Relaxed surfaces of Pa (I4/mmm)

Miller indices refer to the conventional cell with roughly a = 3.9 Å, c = 3.2 Å. A slab's termination, or an adsorbate's site, needn't be the most stable one. Unless it was free, the lattice is the bulk crystal's, which may come from another functional.

A (110) slab (Pa4), relaxed in RPBE:
4
Lattice="3.2211 0 0 -1.6106 2.8 0 0 0 23.9001" pbc="T T F"
Pa 0 0 7.806
Pa 1.611 0 10.56
Pa 0 0 13.34
Pa 1.611 0 16.094

A (110) slab with H added as an adsorbate (HPa16), relaxed in RPBE with the first 8 atoms held:
17
Lattice="6.4422 0 0 -3.2211 5.6001 0 0 0 23.9001" pbc="T T F"
Pa 0 0 6.556
Pa 3.221 0 6.556
Pa -1.611 2.8 6.556
Pa 1.611 2.8 6.556
Pa 1.611 0 9.31
Pa 4.832 0 9.31
Pa 0 2.8 9.31
Pa 3.221 2.8 9.31
Pa -1.612 2.873 12.039
Pa 1.612 2.873 12.039
Pa 0 0.035 12.099
Pa 3.221 0.03 12.065
Pa 3.221 2.231 14.817
Pa 0 2.272 14.853
Pa -1.564 5.006 14.916
Pa 1.564 5.006 14.916
H 0 0.384 16.157

A (110) slab (Pa16), relaxed in RPBE with the first 8 atoms held:
16
Lattice="6.4422 0 0 -3.2211 5.6001 0 0 0 23.9001" pbc="T T F"
Pa 0 0 6.556
Pa 3.221 0 6.556
Pa -1.611 2.8 6.556
Pa 1.611 2.8 6.556
Pa 1.611 0 9.31
Pa 4.832 0 9.31
Pa 0 2.8 9.31
Pa 3.221 2.8 9.31
Pa 0 0.063 12.085
Pa 3.221 0.062 12.084
Pa -1.609 2.867 12.069
Pa 1.609 2.867 12.069
Pa 0 2.497 14.834
Pa 3.221 2.5 14.836
Pa -1.611 5.277 14.839
Pa 1.611 5.277 14.839

A (110) slab with OH added as an adsorbate (HOPa16), relaxed in RPBE with the first 8 atoms held:
18
Lattice="6.4422 0 0 -3.2211 5.6001 0 0 0 23.9001" pbc="T T F"
Pa 0 0 6.556
Pa 3.221 0 6.556
Pa -1.611 2.8 6.556
Pa 1.611 2.8 6.556
Pa 1.611 0 9.31
Pa 4.832 0 9.31
Pa 0 2.8 9.31
Pa 3.221 2.8 9.31
Pa 1.613 2.711 12.02
Pa 4.83 2.711 12.02
Pa 3.221 0.011 12.072
Pa 3.221 5.582 12.172
Pa 0 3.395 14.734
Pa 3.222 3.324 14.892
Pa 1.695 0.633 14.991
Pa 4.747 0.634 14.99
O 3.223 5.257 16.521
H 3.22 5.237 17.494

A (110) slab with OH added as an adsorbate (HOPa16), relaxed in RPBE with the first 8 atoms held:
18
Lattice="6.4422 0 0 -3.2211 5.6001 0 0 0 23.9001" pbc="T T F"
Pa 0 0 6.556
Pa 3.221 0 6.556
Pa -1.611 2.8 6.556
Pa 1.611 2.8 6.556
Pa 1.611 0 9.31
Pa 4.832 0 9.31
Pa 0 2.8 9.31
Pa 3.221 2.8 9.31
Pa 0 0 12.126
Pa 3.221 0 12.123
Pa -1.611 2.8 12.06
Pa 1.61 2.8 12.06
Pa 0 2.815 14.719
Pa 3.221 2.785 14.719
Pa 1.668 0 15.026
Pa 4.775 0 15.027
O -0.001 0 16.756
H 0.002 0 17.727

A (110) slab with OH added as an adsorbate (HOPa16), relaxed in RPBE with the first 8 atoms held:
18
Lattice="6.4422 0 0 -3.2211 5.6001 0 0 0 23.9001" pbc="T T F"
Pa 0 0 6.556
Pa 3.221 0 6.556
Pa -1.611 2.8 6.556
Pa 1.611 2.8 6.556
Pa 1.611 0 9.31
Pa 4.832 0 9.31
Pa 0 2.8 9.31
Pa 3.221 2.8 9.31
Pa 1.611 2.82 12.043
Pa 4.832 2.78 12.043
Pa 0.027 0 12.175
Pa 3.194 0 12.175
Pa 0 2.8 14.701
Pa 3.221 2.8 14.701
Pa 4.832 0 14.851
Pa 1.611 0 15.213
O 1.611 0 17.329
H 1.611 0 18.296
